Relaxed structures: amorphous Co40B35Fe25

A learned potential made each cell by melting and quenching, and DFT then relaxed it at 0 K.

A cell of the glass, with its volume free (B35Co39Fe25), relaxed in r2SCAN:
99
Lattice="9.6349 0 0 0 9.6349 0 0 0 9.6349" pbc="T T T"
B 6.011 0.069 0.106
B 3.661 6.221 0.129
Fe 3.92 0.643 0.194
Co 5.859 2.348 0.302
Co 3.502 3.07 0.373
Co 8.613 5.883 0.461
Co 0.662 3.975 0.568
Co 5.636 6.228 0.599
Co 1.698 6.237 0.721
Co 1.83 1.628 0.936
B 9.024 8.919 1.028
Co 7.713 0.845 1.065
B 9.411 2.081 1.094
Co 1.744 8.727 1.142
Fe 7.125 8.026 1.152
Fe 4.126 8.168 1.165
Fe 7.861 3.611 1.573
B 2.284 3.335 1.935
Co 5.475 4.211 2.004
B 9.343 5.054 2.095
Co 3.798 6.019 2.182
Co 0.256 0.506 2.344
B 6.412 2.276 2.338
B 5.612 7.085 2.437
Fe 4.33 2.174 2.482
Co 7.343 5.799 2.472
Fe 9.496 7.314 2.462
Fe 5.699 0.07 2.587
B 2.16 7.112 2.617
Fe 1.619 5.063 2.719
B 8.137 9.254 2.702
Co 0.361 2.995 2.787
Co 2.883 0.438 2.903
B 3.601 4.207 2.921
Co 8.046 1.667 3.333
Co 7.14 7.873 3.638
Co 3.936 7.956 3.639
B 1.17 1.329 3.847
Fe 1.401 8.592 3.924
B 6.077 1.812 4.039
Co 2.493 2.828 3.951
Fe 7.163 3.858 4.129
Co 9.229 5.141 4.087
Co 5.44 5.939 4.114
B 1.225 6.443 4.204
B 7.433 6.098 4.491
B 1.282 4.253 4.609
Co 3.027 5.345 4.642
Fe 4.687 3.457 4.652
B 5.575 8.402 4.738
Fe 9.312 0.254 4.909
Co 4.547 0.628 4.924
B 3.044 8.898 5.145
Co 6.94 0.194 5.169
B 7.856 2.063 5.243
Co 0.198 2.657 5.253
Fe 9.244 7.379 5.324
Co 2.17 1.01 5.55
B 8.289 5.512 5.83
Co 2.016 7.33 5.873
Co 6.099 2.336 6.057
Fe 4.393 7.134 6.094
Co 6.914 7.502 6.073
B 4.222 4.765 6.212
Fe 6.237 4.981 6.242
Co 2.546 3.478 6.279
B 3.922 1.894 6.413
Fe 0.743 5.174 6.379
B 8.302 8.901 6.448
B 5.493 8.99 6.451
B 2.832 5.735 6.737
B 0.722 1.443 6.846
Fe 8.164 3.707 6.798
Co 8.342 1.241 7.056
Fe 0.743 9.063 7.137
Fe 3.432 9.265 7.176
B 0.737 6.988 7.378
Co 8.432 6.241 7.677
B 6.341 6.443 7.66
Co 5.358 0.894 7.801
Co 4.616 3.319 7.788
Fe 0.678 3.187 7.917
Co 2.508 1.646 8.015
B 6.618 2.65 7.963
Fe 4.535 5.747 7.996
Co 2.609 7.454 8.432
Fe 5.291 8.09 8.489
Fe 7.736 8.83 8.466
Fe 2.545 4.668 8.572
B 8.822 4.508 8.686
B 0.587 5.639 8.663
B 7.159 1.149 8.794
Co 6.74 4.58 8.761
B 2.04 9.44 8.923
Co 0.155 0.694 9.131
B 7.156 6.888 9.114
Co 8.331 2.673 9.15
Fe 0.172 7.756 9.224
B 4.833 4.493 9.612

A cell of the glass, with its volume free (B35Co41Fe25), relaxed in r2SCAN:
101
Lattice="9.7245 0 0 0 9.7245 0 0 0 9.7245" pbc="T T T"
Fe 9.334 6.17 0.022
Fe 4.421 7.158 0.023
Co 4.335 1.728 0.35
Fe 7.855 8.481 0.385
Fe 7.081 1.768 0.481
Co 2.925 9.271 0.601
B 9.033 2.546 0.711
B 2.575 2.684 0.904
Fe 2.602 4.993 1.039
Co 0.534 8.398 1.282
Fe 7.537 4.133 1.442
Fe 0.957 1.103 1.466
B 5.767 2.95 1.489
B 7.705 6.265 1.543
Fe 5.212 5.121 1.63
B 1.233 6.508 1.592
B 4.588 8.854 1.553
Co 6.087 7.512 1.912
Co 8.518 0.319 1.996
B 3.018 1.309 1.984
Co 5.622 0.875 2.229
Fe 3.239 7.236 2.185
Co 9.459 5.304 2.365
Fe 4.088 3.13 2.528
Co 9 2.622 2.625
Fe 1.69 3.266 2.684
Co 8.453 7.688 2.762
B 1.566 5.362 3.096
B 0.274 9.212 3.148
B 6.95 9.213 3.05
Co 2.287 9.319 3.12
B 7.395 1.239 3.27
Co 6.575 3.07 3.423
Co 7.099 5.702 3.397
Co 0.992 7.266 3.407
Co 3.502 5.32 3.544
B 5.174 6.497 3.471
B 8.336 4.137 3.583
Fe 4.628 8.731 3.567
Fe 3.586 1.314 3.966
Co 0.792 1.352 4.006
B 2.776 7.742 4.438
Co 6.574 7.823 4.4
B 4.975 2.772 4.493
Co 0.434 4.034 4.588
Co 6.018 0.682 4.723
Co 8.511 9.335 4.653
Fe 8.462 2.063 4.894
Co 5.364 4.746 4.889
Co 3.008 3.343 5
Fe 8.933 6.739 5.078
Co 1.886 5.97 5.229
B 2.023 0.818 5.403
Co 7.763 4.456 5.373
Co 4.391 6.957 5.394
Fe 1.012 8.572 5.408
B 6.781 6.172 5.575
Co 3.599 9.359 5.623
B 4.568 1.762 5.83
B 1.162 2.469 5.822
B 3.599 5.129 5.851
B 5.618 8.768 5.923
Co 6.429 2.672 6.056
B 0.048 5.141 6.253
B 2.683 7.608 6.394
Co 0.349 0.775 6.538
Co 7.694 0.615 6.718
Co 7.251 7.78 6.703
Fe 9.077 3.163 6.917
Fe 2.929 1.722 7.021
Fe 4.547 3.716 7.027
Fe 1.801 4.178 6.966
Co 5.656 5.817 7.343
Co 0.891 6.695 7.324
B 6.943 4.049 7.425
Co 8.185 5.633 7.397
Co 4.482 8.308 7.572
B 6.276 9.184 7.645
Fe 5.327 1.287 7.723
B 1.038 2.333 7.727
Co 2.107 9.034 7.734
Fe 3.279 6.048 7.753
Fe 9.347 8.622 7.93
B 7.272 2.271 8.007
B 0.115 4.807 8.102
B 7.92 7.182 8.475
B 3.723 0.322 8.565
B 6.213 7.662 8.573
B 7.228 0.517 8.651
B 1.623 5.289 8.842
Fe 9.214 1.273 8.868
Co 3.279 3.643 8.94
Co 8.221 3.815 9.031
Co 2.057 1.405 9.122
Fe 5.778 3.578 9.218
B 4.63 5.221 9.176
B 0.976 9.43 9.39
Co 0.875 3.466 9.543
Co 1.909 7.235 9.493
Co 6.741 5.962 9.553
Co 5.565 9.361 9.625

A cell of the glass, with its volume free (B35Co39Fe25), relaxed in r2SCAN:
99
Lattice="9.6514 0 0 0 9.6514 0 0 0 9.6514" pbc="T T T"
Fe 5.437 6.884 0
Co 1.123 0.337 0.08
Co 7.788 3.882 0.377
Co 4.56 9.331 0.358
B 9.216 7.016 0.52
B 5.817 3.341 0.598
Co 0.219 5.148 0.558
Co 2.901 1.839 0.728
B 2.171 5.525 0.667
B 6.368 0.502 0.914
Co 0.188 2.572 0.925
B 6.262 5.154 0.894
Fe 4.064 4.467 1.161
Co 3.374 7.153 1.236
Fe 7.219 8.154 1.172
B 1.996 8.591 1.628
B 9.252 0.856 1.7
Fe 7.506 1.927 1.722
Co 9.632 8.537 1.687
Co 5.016 1.89 1.757
B 5 8.099 1.925
B 8.873 3.914 2.13
Co 1.853 4.054 2.059
Fe 8.148 5.924 2.188
Co 1.163 6.535 2.343
Co 5.383 6.248 2.403
Co 6.263 3.908 2.533
Fe 1.447 1.044 2.571
Co 3.541 9.419 2.666
Co 6.032 9.616 2.775
Co 3.252 2.354 3.25
Co 9.278 2.311 3.395
Fe 8.383 9.6 3.398
B 9.225 7.332 3.611
Co 7.171 7.538 3.617
B 7.887 3.99 3.7
B 2.148 5.391 3.701
B 6.583 5.497 3.746
Co 3.296 7.187 3.723
B 5.087 8.12 3.709
B 5.102 2.741 3.803
B 1.508 3.251 3.83
Fe 4.127 4.617 3.817
Co 0.167 4.716 3.811
Fe 1.308 8.691 3.789
B 4.746 0.986 4.088
Co 6.856 1.836 4.087
B 2.913 0.657 4.388
B 0.025 0.662 4.896
Fe 6.177 3.983 5.04
Fe 8.087 5.823 5.056
Fe 1.125 6.671 5.143
Co 1.523 1.852 5.155
B 3.157 5.896 5.177
Fe 5.316 6.683 5.222
Fe 6.35 9.104 5.205
B 7.996 0.79 5.502
Co 2.018 4.328 5.455
Co 8.884 8.377 5.496
Fe 8.506 2.993 5.574
Fe 3.884 2.43 5.753
B 0.125 4.896 5.93
Fe 4.044 9.405 5.857
Co 1.678 9.175 6.023
Fe 6.052 1.662 6.399
Co 4.248 4.787 6.471
B 6.329 5.248 6.635
B 9.233 6.581 6.664
Co 3.1 7.123 6.813
B 6.644 3.541 6.944
Co 7.205 7.068 6.896
Fe 9.549 0.869 7.016
Co 0.643 3.274 7.11
B 1.051 7.556 7.061
B 2.654 3.774 7.273
Co 7.415 9.536 7.309
Fe 8.299 4.84 7.51
B 5.166 6.327 7.464
Fe 2.293 1.614 7.617
Co 5.23 8.354 7.635
B 4.472 0.953 7.737
Fe 1.118 5.552 7.815
B 1.106 9.059 7.969
Fe 8.038 2.447 8.079
Co 3.043 9.234 8.177
Co 4.172 2.933 8.316
Co 9.124 7.931 8.297
Co 5.879 4.578 8.574
B 0.487 2.03 8.706
Fe 3.502 5.497 8.689
B 7.131 7.966 8.662
B 9.552 3.741 8.88
B 3.662 7.578 8.884
Co 6.025 1.721 9.02
B 6.313 9.372 9.055
Co 1.98 3.676 9.232
Co 7.675 6.165 9.333
Co 1.536 7.438 9.445
Fe 8.335 0.429 9.527

A cell of the glass, with its volume free (B35Co41Fe25), relaxed in r2SCAN:
101
Lattice="9.7182 0 0 0 9.7182 0 0 0 9.7182" pbc="T T T"
Fe 1.645 1.248 0.091
Fe 4.196 1.873 0.253
Fe 4.843 4.893 0.502
B 0.768 7.434 0.491
Fe 0.672 5.416 0.597
Fe 4.548 7.424 0.621
B 6.687 7.88 0.636
Co 8.543 7.011 0.66
Co 7.405 4.192 0.912
Fe 7.861 9.568 0.954
B 2.678 5.154 1.147
B 5.957 0.975 1.308
Co 9.227 1.701 1.343
B 5.684 2.911 1.373
Co 2.418 7.128 1.609
Co 0.409 8.983 1.682
Fe 3.333 9.433 1.762
B 2.843 1.854 1.976
Co 1.082 3.415 1.96
Co 6.327 6.339 1.958
Co 3.637 3.657 2.121
B 0.387 7.018 2.167
B 3.947 5.698 2.286
Fe 5.794 8.886 2.414
Co 7.221 2.09 2.5
B 8.782 3.381 2.522
Co 8.991 5.39 2.664
Fe 1.218 0.956 2.831
Co 4.801 1.554 2.794
Co 8.145 7.985 2.823
B 8.663 0.374 2.867
Fe 5.697 4.331 3.074
Fe 1.702 5.547 3.288
B 3.066 0.915 3.623
Fe 4.171 7.217 3.551
B 7.422 5.976 3.688
B 6.4 7.391 3.733
Co 1.93 8.264 3.711
B 4.171 9.351 3.829
Fe 2.202 2.924 3.947
B 0 7.186 3.894
B 0.222 3.958 3.97
Co 9.261 2.005 4.158
B 6.1 2.346 4.223
Co 7.077 0.385 4.265
B 4.34 2.961 4.254
Fe 7.656 3.858 4.259
Co 3.758 4.922 4.404
Fe 9.581 9.272 4.576
B 2.617 6.583 5.019
Fe 9.068 5.523 5.124
Co 5.492 8.473 5.085
Co 6.102 5.924 5.18
Co 7.882 7.649 5.208
Co 4.605 1.1 5.293
Fe 1.846 0.806 5.405
B 0.965 2.689 5.565
Fe 1.612 4.687 5.675
Co 5.458 3.67 5.806
Co 0.837 7.308 5.767
Co 3.142 8.527 5.767
Fe 7.267 2.15 6.122
B 9.567 1.402 6.195
Co 3.175 2.879 6.161
B 7.279 4.524 6.186
B 6.263 0.231 6.269
Co 9.084 3.533 6.436
Co 3.988 6.101 6.508
Co 8.179 9.712 6.461
B 8.975 7.992 6.849
B 4.772 9.346 6.853
B 1.93 6.127 7.035
B 5.974 5.455 7.188
Co 6.157 7.628 7.17
Fe 8.125 6.115 7.268
Co 0.752 9.418 7.342
B 2.152 7.846 7.448
Co 3.115 0.587 7.634
Co 1.251 2.331 7.575
Fe 5.291 1.867 7.672
B 6.964 0.553 7.946
Co 0.667 4.818 7.948
Co 4.435 4.125 8.014
Co 7.158 3.923 8.107
Co 4.012 8.064 8.074
B 3.183 2.487 8.188
Co 0.391 7.117 8.28
Fe 8.958 1.178 8.439
B 4.775 6.23 8.414
Co 7.904 8.459 8.526
Co 2.747 6.078 8.899
B 8.556 5.276 9.193
Co 6.644 6.166 9.181
B 5.735 3.321 9.338
Fe 2.045 8.653 9.343
Fe 9.437 3.297 9.417
B 9.678 8.955 9.43
B 3.762 9.54 9.442
Fe 5.723 9.467 9.411
Co 7.027 1.896 9.605
Co 2.344 3.649 9.561
